Crystal record: Ti3TaCd2C2 (P3m1)

This crystal was built from Ti3TaIn2C2 (P3m1; itself a constructed crystal) by replacing In by Cd.

Method
The geometry is from r2SCAN (our DFT code, 500 eV cutoff) under symmetry constraints. Values from the hybrid HISS+SOC (our DFT code) and PBEsol (our DFT code) follow a separate relaxation.

Computing times, on virtual CPUs of a shared AMD EPYC server
Method | k-points | One run
r2SCAN (our DFT code) | 13×13×3 | 1.7 min on 1 CPU
PBEsol (our DFT code) | 13×13×3 | 70 s on 1 CPU
SCAN (VASP) | 13×13×3 | not given
HISS+SOC (our DFT code) | 11×11×3 | 6.1 min on 16 CPUs
PBEsol+DMFT (w2dynamics) | 14×14×4 | not given
One run is the wall time to compute the 8-atom cell from scratch, at fixed geometry with those k-points, plus any analysis of its bands, orbitals and charges, which differs between methods. DMFT's k-points and times are for primitive cells, which can have fewer atoms, and one run covers its bands and all the iterations of its loop.

The formation energy's elemental references include diamond-cubic C. HISS+SOC tends to make a metal's bands too wide and its moments too large, so a GGA is often nearer to measurement. HISS is a doubly range-separated hybrid on PBE, with exact exchange only at middle range. The density of states is a broadened average over interpolated bands, and can be 20% or more from the value at the Fermi level itself.

Structure
data_Ti3TaCd2C2
_symmetry_space_group_name_H-M 'P3m1'
_symmetry_Int_Tables_number 156
_cell_length_a 3.102
_cell_length_b 3.102
_cell_length_c 14.437
_cell_angle_alpha 90
_cell_angle_beta 90
_cell_angle_gamma 120
loop_
_atom_site_label
_atom_site_fract_x
_atom_site_fract_y
_atom_site_fract_z
C1 0.6667 0.3333 0.4184
C2 0.6667 0.3333 0.9222
Ti1 0 0 0.9993
Ti2 0 0 0.3404
Ti3 0.3333 0.6667 0.4955
Cd1 0 0 0.6651
Cd2 0.3333 0.6667 0.1695
Ta1 0.3333 0.6667 0.8376

Properties
Property | Method and value
Formation energy (eV/atom) | r2SCAN gives −0.610, PBEsol gives −0.568
Volume per atom (Å³) | r2SCAN gives 15.04, HISS+SOC gives 14.83, PBEsol gives 14.69
Bulk modulus (GPa) | r2SCAN gives 130, PBEsol gives 137
Density of states at E_F (states/eV per atom) | r2SCAN gives 0.57, HISS+SOC gives 0.39, PBEsol gives 0.62
Shear modulus (GPa) | r2SCAN gives 77, PBEsol gives 75

It has no band gap in r2SCAN, and the states at the Fermi level are mainly Ti d. It has none in HISS+SOC either. GAM in the program VASP disagrees on the formation energy, giving −0.181 eV/atom. Dynamical mean-field theory (PBEsol+DMFT in w2dynamics; U = 3.7 eV and J = 0.57 eV on Ti d) describes the paramagnet at 600 K. Such results depend on U and J. The paramagnet is a Fermi liquid. It has a mass enhancement of 1.1 and no large unscreened d moment.

Stability
At 0 K, PBEsol finds no imaginary vibration at the zone centre.